Relaxed structures: amorphous SiO2/HfO2 with an oxide layer of 50% Lu and 50% Th

Each slab has the added oxide between SiO2 below and HfO2 above. Learned potentials melted, quenched and relaxed it. DFT then relaxed only its middle, for up to 12 steps.

A slab (Hf24Lu4O110Si24Th4), relaxed in r2SCAN:
166
Lattice="10.5 0 0 0 10.5 0 0 0 30" pbc="T T F"
O 3.78 10.468 5.38
O 1.109 0.936 5.459
O 6.567 9.819 5.639
O 9.047 0.356 5.67
O 8.426 7.992 5.798
Si 2.573 0.771 6.14
Si 8.095 9.594 6.171
Si 10.237 1.318 6.294
O 10.096 2.97 6.304
O 6.473 6.124 6.296
Si 5.128 10.182 6.305
O 3.135 2.263 6.479
O 8.878 5.301 6.543
Si 7.968 6.648 6.653
O 5.051 3.951 6.824
O 5.435 1.147 6.986
O 4.681 8.892 7.19
Si 4.541 2.48 7.275
Si 9.962 4.317 7.267
Si 5.628 5.337 7.447
O 0.673 5.413 7.546
O 2.347 10.496 7.576
O 10.433 0.871 7.849
O 8.275 9.634 7.784
O 2.32 7.533 7.965
O 4.578 6.407 8.055
O 7.896 7.128 8.222
Si 3.906 7.888 8.203
Si 0.96 6.769 8.44
O 10.276 7.886 8.428
O 6.603 4.826 8.645
Si 1.273 0.52 8.68
O 9.624 3.639 8.713
Si 8.754 8.41 8.736
O 4.354 2.448 8.881
O 1.84 1.914 9.284
Si 7.184 5.901 9.7
O 4.169 8.287 9.731
Si 3.146 2.608 9.944
O 1.007 10.036 9.886
O 1.13 6.269 9.974
O 2.711 4.159 10.219
Si 9.273 3.844 10.271
O 8.501 8.532 10.292
O 8.482 5.311 10.385
O 6.188 6.793 10.479
O 8.381 2.626 10.739
Si 1.461 4.955 10.865
O 0.17 4.008 11.032
Si 5.001 7.854 11.098
O 3.64 1.925 11.31
Si 1.191 10.092 11.524
O 5.766 9.131 11.637
O 7.957 0.125 11.721
Si 8.732 9.225 11.782
O 2.398 9.178 11.95
O 10.291 9.47 12.014
O 1.378 1.076 12.146
Si 8.087 1.758 12.117
O 4.204 7.087 12.24
O 1.73 5.498 12.37
O 6.57 2.025 12.561
Si 2.76 1.741 12.7
O 8.323 8.204 12.989
O 9.308 1.889 13.104
Lu 2.312 7.521 13.159
Th 5.67 0.134 13.297
O 2.485 3.211 13.286
O 3.606 0.894 13.738
Si 2.016 4.643 13.809
O 0.242 7.722 14.143
Si 9.133 7.636 14.324
O 3.076 5.646 14.521
O 0.73 4.606 14.726
O 8.521 6.204 14.736
O 7.366 0.4 14.763
O 7.953 3.532 14.98
O 2.767 8.354 15.071
Lu 9.029 1.799 15.159
O 5.532 9.126 15.204
O 6.084 5.352 15.342
Si 7.652 4.988 15.466
O 8.908 8.706 15.583
Th 4.724 7.003 15.669
O 0.507 0.787 15.756
Th 0.97 9.014 16.12
Hf 7.197 9.579 16.293
Lu 1.154 5.214 16.667
O 10.225 3.235 16.848
O 6.834 7.528 16.867
O 0.128 7.124 17.008
O 8.358 0.661 17.123
O 2.489 3.449 17.082
O 8.143 4.98 17.088
Hf 1.215 1.896 17.239
O 3.068 6.556 17.32
O 2.215 0.015 17.626
Th 8.563 7.041 18.172
Hf 8.999 3.638 18.461
O 7.091 9.435 18.499
Lu 3.846 3.629 18.736
O 10.429 5.13 18.695
O 4.897 1.654 18.827
O 10.282 1.693 18.817
O 5.107 5.472 18.842
O 9.87 9.114 18.827
O 4.366 8.84 19.001
Hf 8.577 0.275 19.061
Hf 3.452 0.201 19.191
Hf 3.573 6.871 19.203
O 2.377 2.126 19.386
O 7.736 2.247 19.382
O 7.941 4.947 19.64
O 2.633 5.044 19.865
O 1.79 7.442 19.912
O 7.226 7.338 20.164
Hf 6.058 8.938 20.3
Hf 0.786 5.491 20.449
Hf 0.821 1.714 20.545
Hf 6.093 1.768 20.468
Hf 6.259 5.52 20.474
Hf 0.507 8.864 20.468
O 1.936 10.352 20.473
O 7.257 0.067 20.69
O 5.199 3.617 20.857
O 10.427 3.589 20.896
O 4.729 0.163 20.952
O 9.947 0.19 20.961
O 4.803 7.108 20.962
O 10.03 7.09 20.966
O 0.772 1.873 22.603
O 6.025 1.873 22.609
O 0.775 5.369 22.601
O 6.024 5.375 22.609
O 0.774 8.87 22.603
O 6.027 8.87 22.607
O 3.499 1.876 22.805
O 8.745 1.874 22.797
O 3.497 5.376 22.803
O 8.747 5.377 22.796
O 3.497 8.877 22.805
O 8.749 8.874 22.797
Hf 4.613 0.126 23.096
Hf 9.862 0.126 23.085
Hf 4.613 3.627 23.094
Hf 9.862 3.625 23.083
Hf 4.611 7.128 23.095
Hf 9.863 7.125 23.084
Hf 2.026 1.874 24.189
Hf 7.279 1.872 24.191
Hf 2.025 5.373 24.189
Hf 7.28 5.375 24.19
Hf 2.024 8.874 24.191
Hf 7.281 8.871 24.191
O 0.733 0.124 24.558
O 3.173 0.126 24.62
O 5.987 0.124 24.566
O 8.428 0.123 24.612
O 0.732 3.625 24.557
O 3.174 3.625 24.617
O 5.986 3.627 24.566
O 8.426 3.625 24.609
O 0.732 7.125 24.558
O 3.171 7.125 24.618
O 5.985 7.129 24.565
O 8.428 7.123 24.614

A slab (Hf24Lu4O110Si24Th4), relaxed in r2SCAN:
166
Lattice="10.5 0 0 0 10.5 0 0 0 29" pbc="T T F"
O 0.8 4.905 5.07
O 2.121 7.28 5.054
O 0.813 2.128 5.416
O 10.127 7.461 5.425
O 3.674 9.359 5.359
O 4.831 1.484 5.464
O 3.021 3.514 5.531
Si 0.868 6.426 5.638
O 6.137 9.443 5.694
Si 1.425 3.586 5.819
O 0.05 10.174 5.828
Si 4.831 10.38 5.938
Si 3.241 7.932 6.026
Si 4.372 2.923 6.219
O 5.405 4.219 6.204
O 4.287 6.705 6.21
O 6.742 6.724 6.447
Si 9.913 8.779 6.379
Si 0.687 0.964 6.565
O 8.355 8.876 6.609
Si 6.857 8.357 6.691
Si 5.452 5.758 6.817
O 2.126 0.716 7.308
O 1.055 6.288 7.256
O 1.073 3.748 7.394
O 2.691 8.242 7.543
O 4.603 10.493 7.53
O 10.264 1.556 7.789
O 4.023 2.496 7.762
O 0.096 8.623 7.841
Si 1.317 7.613 8.146
Si 3.498 0.993 8.16
O 6.269 8.581 8.177
O 5.309 5.519 8.424
Si 0.381 2.865 8.548
O 9.72 3.89 9.198
O 1.366 7.383 9.715
O 3.46 0.947 9.758
Si 6.227 8.534 9.775
Si 5.53 5.567 10.022
O 0.601 2.217 10.1
O 1.852 4.455 10.213
O 5.09 9.539 10.253
O 6.016 1.557 10.361
O 5.707 7.132 10.351
O 7.655 9.068 10.351
Si 4.779 0.535 10.596
Si 9.832 3.115 10.652
O 4.373 4.696 10.735
O 6.837 4.954 10.834
O 8.467 2.318 10.897
Lu 0.842 6.029 11.117
Si 2.95 4.225 11.353
O 9.802 10.298 11.447
Si 7.088 1.881 11.535
Si 8.346 9.614 11.705
O 9.958 4.308 11.79
O 1.858 0.324 12.08
O 3.056 2.782 12.113
O 4.479 0.6 12.194
O 7.371 0.415 12.303
Si 6.611 4.683 12.435
O 6.507 3.026 12.549
O 2.413 5.306 12.48
Si 0.291 0.415 12.579
Si 3.045 1.257 12.685
O 8.538 8.456 12.761
O 10.474 1.935 12.992
O 5.446 5.571 13.123
Si 9.541 4.883 13.302
O 7.936 5.038 13.325
O 10.351 6.304 13.26
O 5.654 8.348 13.252
Si 5.157 7.014 13.967
O 0.132 10.148 14.051
Lu 5.866 10.316 14.099
O 3.158 1.027 14.264
O 3.554 7.19 14.287
O 10.019 4.156 14.643
Th 1.988 5.666 14.77
Th 9.456 8.217 14.78
O 5.789 1.754 15.162
O 7.557 9.421 15.183
Th 0.251 1.99 15.302
O 2.093 3.431 15.428
O 5.865 6.757 15.43
O 1.07 7.681 15.417
Lu 2.72 9.115 15.718
O 4.859 9.45 15.838
O 8.68 1.628 16.082
Lu 7.065 3.164 16.086
Th 3.857 2.199 16.244
O 1.771 0.56 16.322
O 5.118 4.086 16.429
Hf 6.458 8.352 16.496
O 8.436 7.162 16.658
O 2.974 6.002 16.8
O 2.681 9.127 17.819
O 0.024 1.888 17.863
O 6.852 2.098 17.869
O 10.432 4.579 17.945
O 7.164 4.764 17.868
Hf 4.866 5.463 17.927
O 7.205 9.73 17.933
Hf 8.534 0.858 18.01
O 10.145 9.853 18.067
O 3.274 3.99 18.244
O 3.371 1.28 18.292
Hf 8.836 5.884 18.264
O 5.763 7.435 18.287
Hf 1.489 0.458 18.356
Hf 1.769 5.595 18.428
O 0.341 7.007 18.715
O 3.31 6.638 19.284
Hf 10.382 3.175 19.575
Hf 6.841 3.271 19.569
O 8.409 7.372 19.557
Hf 3.367 8.556 19.572
Hf 10.116 8.614 19.639
Hf 6.845 8.708 19.618
O 8.642 2.064 19.652
Hf 3.435 2.716 19.768
O 5.291 4.729 19.822
O 1.493 1.867 19.932
O 5.267 2.128 20.037
O 8.691 4.611 20.036
O 1.496 4.53 20.126
O 5.038 9.53 20.085
O 1.551 9.56 20.059
O 8.513 9.872 20.14
O 3.33 3.392 21.74
O 6.827 3.394 21.742
O 10.328 3.388 21.744
O 3.329 8.64 21.756
O 6.827 8.641 21.756
O 10.328 8.637 21.754
O 3.329 0.666 21.943
O 6.832 0.666 21.945
O 10.329 0.661 21.948
O 3.329 5.918 21.94
O 6.834 5.918 21.945
O 10.331 5.916 21.941
Hf 1.579 4.803 22.226
Hf 5.08 4.806 22.226
Hf 8.582 4.804 22.229
Hf 1.581 10.052 22.239
Hf 5.08 10.053 22.239
Hf 8.578 10.051 22.241
Hf 3.331 2.142 23.325
Hf 6.83 2.142 23.326
Hf 10.331 2.137 23.328
Hf 3.33 7.385 23.335
Hf 6.832 7.387 23.337
Hf 10.331 7.384 23.335
O 1.583 3.432 23.696
O 5.076 3.434 23.696
O 8.576 3.431 23.698
O 1.58 8.679 23.711
O 5.079 8.679 23.711
O 8.575 8.678 23.712
O 1.58 0.994 23.757
O 5.08 0.995 23.756
O 8.58 0.993 23.761
O 1.579 6.238 23.756
O 5.08 6.239 23.755
O 8.585 6.238 23.759

A slab (Hf24Lu4O110Si24Th4), relaxed in r2SCAN:
166
Lattice="10.5 0 0 0 10.5 0 0 0 29" pbc="T T F"
O 8.537 1.519 5.023
O 7.318 6.586 5.125
O 7.627 9.33 5.06
O 8.149 4.062 5.298
O 9.685 7.836 5.255
O 0.241 3.421 5.366
O 1.026 5.926 5.529
Si 9.214 2.897 5.682
O 5.529 4.662 5.67
Si 8.112 7.9 5.69
Si 7.677 0.293 5.754
O 2.837 4.144 5.917
Si 7.079 5.138 5.86
Si 0.442 7.311 6.108
O 6.146 0.677 6.187
Si 1.261 4.443 6.167
O 1.574 8.473 6.374
Si 4.309 4.074 6.596
O 4.557 2.524 6.908
O 8.451 0.153 7.172
O 9.367 2.627 7.28
O 7.882 7.853 7.311
Si 5.653 1.527 7.507
O 7.405 5.312 7.451
O 10.353 6.924 7.559
O 3.285 7.091 7.672
O 0.984 4.418 7.787
Si 2.449 8.462 7.757
Si 8.473 1.536 8.04
O 4.376 4.827 8.03
O 7.002 2.208 8.11
O 3.362 9.729 8.105
Si 7.291 6.694 8.3
O 5.745 7.101 8.448
Si 4.351 6.326 8.606
O 5.066 0.838 8.834
Si 0.148 7.561 9.005
O 1.451 8.494 9.019
Si 0.625 4.648 9.342
Si 3.715 0.159 9.39
O 9.061 0.889 9.45
O 9.549 8.566 9.625
O 2.529 1.233 9.688
O 8.08 6.444 9.667
O 9.619 4.266 9.846
O 0.633 6.234 9.798
O 1.778 3.824 10.095
O 3.787 6.281 10.116
Si 9.103 9.999 10.325
Si 8.711 5.343 10.698
O 4.044 9.774 10.695
Si 2.052 2.367 10.768
O 7.642 9.694 10.959
O 7.462 4.545 11.31
O 0.765 2.01 11.618
O 10.14 10.034 11.586
O 3.354 2.576 11.712
Si 3.468 6.511 11.679
O 9.466 6.094 11.904
O 1.981 6.919 12.132
O 4.433 7.681 12.232
Si 4.334 9.311 12.237
O 5.753 3.09 12.428
O 3.953 5.147 12.495
Th 0.02 7.896 12.585
Si 7.382 9.636 12.595
Si 4.205 3.51 12.678
Si 7.093 3.957 12.751
O 5.78 9.776 12.786
O 8.071 8.255 13.194
O 3.252 9.947 13.237
O 8.018 0.43 13.276
Th 9.993 1.375 13.302
O 8.274 3.137 13.497
O 6.628 5.016 13.923
O 3.882 3.292 14.231
O 10.326 9.79 14.275
O 1.379 1.654 14.652
Lu 4.531 5.595 14.839
Lu 7.486 6.944 14.928
O 0.271 7.451 14.907
Th 3.692 0.932 14.95
O 5.559 7.314 15.12
Si 10.041 8.832 15.519
O 5.662 1.595 15.647
Th 7.137 3.205 15.756
O 8.569 8.527 16.113
O 8.434 5.247 16.203
O 9.197 2.083 16.294
O 3.034 5.82 16.436
O 3.38 9.201 16.446
Lu 0.885 2.314 16.533
O 5.476 4.754 16.525
Lu 1.899 7.623 16.529
O 2.957 1.857 16.944
O 0.317 9.125 16.915
Hf 4.216 5.351 18.039
O 0.417 0.91 18.062
O 7.717 3.427 18.064
Hf 8.938 5.274 18.091
O 0.031 6.761 18.1
O 5.432 0.099 18.227
O 10.462 3.671 18.159
O 5.262 7.096 18.208
O 7.94 7.072 18.18
Hf 4.237 8.899 18.221
Hf 9.145 8.649 18.256
O 8.285 10.497 18.291
Hf 9.067 1.842 18.438
O 4.832 3.435 18.545
Hf 3.997 1.583 18.647
O 2.643 7.633 18.599
O 2.989 10.245 19.142
O 2.383 5.111 19.268
Hf 1.195 6.879 19.726
Hf 1.21 0.286 19.756
O 2.393 2.096 19.79
Hf 6.455 3.546 19.797
Hf 1.127 3.657 19.843
O 7.694 5.222 19.803
Hf 6.594 7.03 19.784
Hf 6.731 10.488 19.82
O 0.216 8.859 19.924
O 7.675 1.827 19.978
O 7.837 8.741 19.996
O 5.192 5.371 20.202
O 5.257 8.813 20.214
O 5.215 1.712 20.326
O 10.338 1.886 20.278
O 10.452 5.318 20.32
O 1.109 0.078 21.92
O 6.354 0.086 21.896
O 1.109 3.571 21.919
O 6.356 3.576 21.898
O 1.107 7.075 21.921
O 6.354 7.08 21.9
O 3.825 0.079 22.1
O 9.081 0.075 22.104
O 3.827 3.578 22.102
O 9.082 3.572 22.106
O 3.825 7.079 22.098
O 9.082 7.076 22.108
Hf 4.944 1.829 22.381
Hf 10.199 1.824 22.401
Hf 4.943 5.329 22.381
Hf 10.196 5.324 22.403
Hf 4.942 8.83 22.379
Hf 10.197 8.827 22.403
Hf 2.364 0.077 23.501
Hf 7.605 0.078 23.485
Hf 2.364 3.575 23.5
Hf 7.604 3.574 23.487
Hf 2.364 7.077 23.501
Hf 7.605 7.077 23.488
O 1.068 1.828 23.878
O 3.513 1.826 23.918
O 6.312 1.833 23.857
O 8.754 1.823 23.919
O 1.067 5.326 23.877
O 3.511 5.328 23.916
O 6.311 5.331 23.855
O 8.751 5.324 23.919
O 1.068 8.828 23.878
O 3.512 8.827 23.917
O 6.312 8.836 23.85
O 8.752 8.827 23.921

A slab (Hf24Lu4O110Si24Th4), relaxed in r2SCAN:
166
Lattice="10.5 0 0 0 10.5 0 0 0 29" pbc="T T F"
O 0.289 7.352 5.045
O 8.168 8.371 5.044
O 7.539 0.433 5.204
O 2.95 8.216 5.25
O 5.524 9.154 5.175
O 8.546 5.795 5.253
O 7.878 3.098 5.579
Si 9.219 7.242 5.578
Si 7.068 9.426 5.645
O 3.415 0.221 5.906
Si 4.06 9.236 5.905
O 9.895 1.526 5.972
O 10.325 4.081 5.95
Si 1.636 7.568 5.971
Si 8.265 1.59 6.081
O 1.94 2.366 6.099
Si 8.732 4.411 6.072
Si 0.412 2.685 6.515
O 2.099 6.208 6.744
Si 2.875 1.327 6.949
O 9.375 7.399 7.196
O 1.203 8.597 7.161
O 7.112 9.356 7.277
O 4.313 8.902 7.456
O 4.19 2.051 7.595
O 8.316 4.594 7.616
O 7.849 1.303 7.659
O 9.588 9.929 7.909
Si 10.303 8.498 7.959
O 1.874 0.763 8.139
O 0.317 2.795 8.144
O 5.764 4.244 8.145
O 6.43 6.807 8.117
O 3.12 4.274 8.169
Si 2.657 5.803 8.219
Si 8.041 10.284 8.245
Si 6.976 5.236 8.429
Si 5.09 7.764 8.434
Si 4.426 3.384 8.498
O 3.954 6.67 8.675
Si 1.047 1.759 9.159
O 1.634 6.095 9.44
O 0.143 8.178 9.514
O 7.684 10.089 9.756
O 5.162 8.576 9.857
O 4.612 2.865 10.029
O 7.076 4.995 10.01
O 10.37 1.253 10.143
O 2.137 2.345 10.225
Si 1.288 7.396 10.352
O 3.802 0.309 10.495
O 2.59 8.423 10.651
Si 3.586 1.888 10.813
O 9.197 3.616 10.771
Si 4.011 9.242 10.773
O 8.892 6.241 11.123
Si 8.177 4.811 11.167
Si 9.639 2.16 11.305
Si 7.93 10.304 11.343
O 8.295 1.344 11.649
O 0.915 6.997 11.87
O 6.455 10.094 11.947
O 8.96 9.284 11.986
O 3.752 2.137 12.389
O 4.319 9.049 12.415
O 0.069 2.364 12.6
O 7.393 4.525 12.618
O 3.498 5.894 12.846
Th 9.043 7.28 12.991
O 6.399 7.553 12.993
Si 5.904 9.091 13.078
O 9.906 5.151 13.416
Th 2.514 7.771 13.437
Lu 5.484 5.548 13.543
Lu 1.393 4.63 13.599
Si 3.662 2.389 13.994
O 0.37 8.296 14.121
O 2.123 2.759 14.336
O 4.659 3.603 14.43
Lu 0.067 1.668 14.548
Hf 8.467 4.072 14.484
O 6.128 9.766 14.505
O 8.322 2.06 14.692
O 7.987 6.17 14.795
O 4.097 1.119 14.884
O 1.905 6.179 14.942
O 9.424 10.235 15.049
O 1.472 10.498 15.085
Si 0.282 9.389 15.297
O 10.332 3.639 15.465
O 5.072 6.174 15.56
O 3.296 8.43 15.606
Lu 7.514 0.333 15.683
O 6.925 4.166 15.818
Hf 7.107 6.291 16.539
Hf 3.204 6.545 16.548
Hf 4.979 3.871 16.566
Th 3.498 10.44 16.573
O 3.114 4.528 16.711
O 7.327 8.296 16.725
O 0.331 8.733 16.746
Th 0.603 4.284 17.574
O 5.76 -0.001 17.699
O 4.607 2.244 17.651
O 8.719 5.776 17.725
O 1.459 6.322 17.73
O 8.715 0.311 17.942
O 1.629 0.518 17.876
O 5.709 5.281 17.866
O 3.754 7.284 18.41
Hf 7.258 9.263 18.468
Hf 0.071 9.597 18.499
O 9.887 2.906 18.791
O 2.022 3.286 18.957
O 9.049 8.368 19.155
Hf 5.454 1.378 19.317
O 6.953 2.643 19.31
O 6.333 7.892 19.448
O 1.423 8.636 19.496
Hf 1.822 1.544 19.636
Hf 8.641 1.668 19.58
Hf 5.269 6.24 19.576
Hf 8.808 6.427 19.605
Hf 2.007 6.793 19.592
O 3.604 0.674 19.988
O 0.139 5.691 19.994
O 7.035 0.17 20.082
O 0.011 0.502 20.092
O 3.506 5.509 20.219
O 7.125 5.492 20.177
O 1.813 1.529 21.773
O 5.309 1.526 21.772
O 8.813 1.523 21.772
O 1.805 6.777 21.768
O 5.312 6.774 21.77
O 8.815 6.774 21.77
O 5.313 4.249 21.963
O 8.812 4.246 21.959
O 1.811 4.25 21.963
O 1.812 9.502 21.964
O 5.312 9.499 21.962
O 8.812 9.498 21.961
Hf 0.063 0.118 22.255
Hf 3.563 0.119 22.256
Hf 7.063 0.116 22.254
Hf 0.061 5.368 22.252
Hf 3.562 5.366 22.251
Hf 7.064 5.365 22.252
Hf 1.811 2.783 23.356
Hf 5.312 2.781 23.355
Hf 8.812 2.782 23.354
Hf 1.81 8.031 23.352
Hf 5.311 8.031 23.351
Hf 8.812 8.03 23.353
O 0.062 1.491 23.727
O 3.563 1.491 23.728
O 7.061 1.49 23.724
O 0.061 6.74 23.726
O 3.558 6.741 23.719
O 7.064 6.74 23.722
O 0.06 3.933 23.781
O 3.561 3.933 23.781
O 7.063 3.932 23.782
O 0.061 9.182 23.782
O 3.562 9.181 23.781
O 7.061 9.181 23.781

A slab (Hf24Lu4O110Si24Th4), relaxed in r2SCAN:
166
Lattice="10.5 0 0 0 10.5 0 0 0 30" pbc="T T F"
O 8.62 4.161 5.489
O 0.747 5.16 5.647
O 5.714 4.137 5.682
O 2.702 7.331 5.775
O 5.277 7.773 5.961
O 3.892 2.138 6.109
O 7.341 6.293 6.098
Si 7.195 4.681 6.16
Si 10.064 4.243 6.309
O 3.81 9.864 6.286
O 3.202 4.806 6.397
Si 2.022 5.938 6.364
Si 4.367 3.67 6.532
Si 3.845 8.242 6.529
O 0.061 2.708 6.658
O 7.486 8.92 6.747
Si 6.628 7.547 6.815
O 9.301 0.423 6.928
Si 3.911 0.792 7.067
Si 8.727 9.537 7.579
O 7.202 4.192 7.697
O 1.394 6.51 7.747
O 9.757 8.275 7.661
Si 9.943 1.676 7.782
O 9.688 4.899 7.76
O 2.667 0.768 8.078
O 5.21 1.019 8.063
O 4.679 3.568 8.121
O 3.847 7.892 8.133
O 6.277 7.185 8.382
Si 0.535 7.675 8.467
Si 8.517 4.153 8.617
O 8.979 2.593 8.734
O 1.433 8.998 8.711
O 0.371 0.977 8.914
Si 5.148 2.332 9.05
O 8.257 10.079 9.029
Si 1.675 0.043 9.115
Si 4.896 7.31 9.24
O 0.003 7.107 9.912
O 8.371 4.787 10.05
O 3.917 2.035 10.105
O 6.299 2.837 10.095
O 4.448 6.046 10.188
O 4.966 8.307 10.523
Si 8.383 10.181 10.639
O 2.079 0.092 10.68
O 1.74 3.414 10.98
O 6.842 10.383 11.08
O 8.809 8.718 11.161
O 9.323 0.799 11.251
Si 3.176 2.87 11.296
Si 9.786 7.478 11.329
Si 4.418 7.091 11.524
Si 5.933 3.284 11.642
Si 8.473 4.79 11.654
Lu 0.195 2.207 11.89
O 4.405 3.788 11.869
O 2.881 7.363 11.949
O 8.838 6.321 11.99
O 4.467 10.323 12.042
Si 2.915 0.138 12.074
O 6.942 4.433 12.193
Si 5.981 0.249 12.348
O 9.45 3.777 12.373
O 2.837 1.722 12.535
O 6.134 1.923 12.544
O 0.379 7.817 12.453
O 5.32 6.826 12.783
Si 1.864 8.035 13.002
O 2.174 9.642 13.09
O 6.442 10.277 13.807
O 0.59 1.603 13.905
Lu 6.549 6.375 14.388
O 1.997 7.436 14.483
O 4.705 2.85 14.89
O 8.558 6.666 15.017
Th 6.638 1.672 15.062
Si 10.145 1.307 15.183
Lu 2.654 2.04 15.184
O 8.902 2.41 15.265
O 9.466 10.338 15.373
O 3.778 0.334 15.482
O 0.927 4.608 15.537
O 6.76 4.585 15.527
O 6.356 7.9 15.821
Th 9.269 4.76 15.948
O 3.77 5.486 15.909
Hf 1.922 6.281 16.048
O 0.699 1.597 16.398
Hf 4.977 4.057 16.503
Th 8.528 8.6 16.48
Th 4.71 9.237 16.514
O 6.785 10.459 16.655
O 10.461 6.787 16.812
O 6.369 2.52 17.202
O 3.445 2.73 17.187
O 3.026 7.706 17.213
Lu 0.062 0.971 18.347
O 9.027 5.005 18.275
O 8.67 10.309 18.323
O 5.034 5.085 18.366
O 2.054 0.013 18.457
Hf 7.098 1.165 18.526
O 0.22 8.81 18.494
O 5.007 0.393 18.578
O 1.82 5.715 18.573
O 5.309 8.12 18.623
O 8.449 7.65 18.741
Hf 3.236 1.56 18.788
Hf 3.784 6.711 18.77
Hf 10.284 6.655 18.845
O 8.89 2.303 18.865
O 1.341 2.555 19.171
O 6.696 2.701 19.932
Hf 8.562 3.97 19.94
Hf 1.874 4.223 20.036
Hf 8.978 9.14 20.005
Hf 1.586 9.23 20.026
O 3.658 2.972 20.135
Hf 5.339 4.127 20.117
O 3.291 8.118 20.139
Hf 5.01 9.472 20.072
O 10.44 5.003 20.43
O 6.981 10.235 20.352
O 10.488 0.068 20.508
O 7.033 5.243 20.531
O 3.571 5.453 20.532
O 3.409 0.156 20.587
O 0.026 7.783 20.597
O 1.728 4.13 22.172
O 5.227 4.135 22.169
O 8.735 4.13 22.172
O 1.731 9.379 22.18
O 5.23 9.384 22.177
O 8.739 9.379 22.18
O 1.727 1.407 22.375
O 5.229 1.409 22.369
O 8.731 1.406 22.374
O 1.73 6.658 22.373
O 5.231 6.662 22.365
O 8.732 6.659 22.369
Hf 3.477 0.296 22.662
Hf 6.979 0.297 22.661
Hf 10.481 0.294 22.666
Hf 3.481 5.547 22.653
Hf 6.98 5.548 22.653
Hf 10.481 5.545 22.657
Hf 1.728 2.885 23.76
Hf 5.228 2.885 23.754
Hf 8.729 2.882 23.758
Hf 1.731 8.13 23.764
Hf 5.232 8.132 23.759
Hf 8.734 8.129 23.763
O 3.478 4.18 24.128
O 6.977 4.179 24.124
O 10.478 4.178 24.133
O 3.479 9.428 24.136
O 6.982 9.428 24.133
O 10.484 9.426 24.142
O 3.479 1.739 24.184
O 6.977 1.739 24.182
O 10.477 1.737 24.188
O 3.484 6.985 24.181
O 6.981 6.986 24.18
O 10.48 6.984 24.185
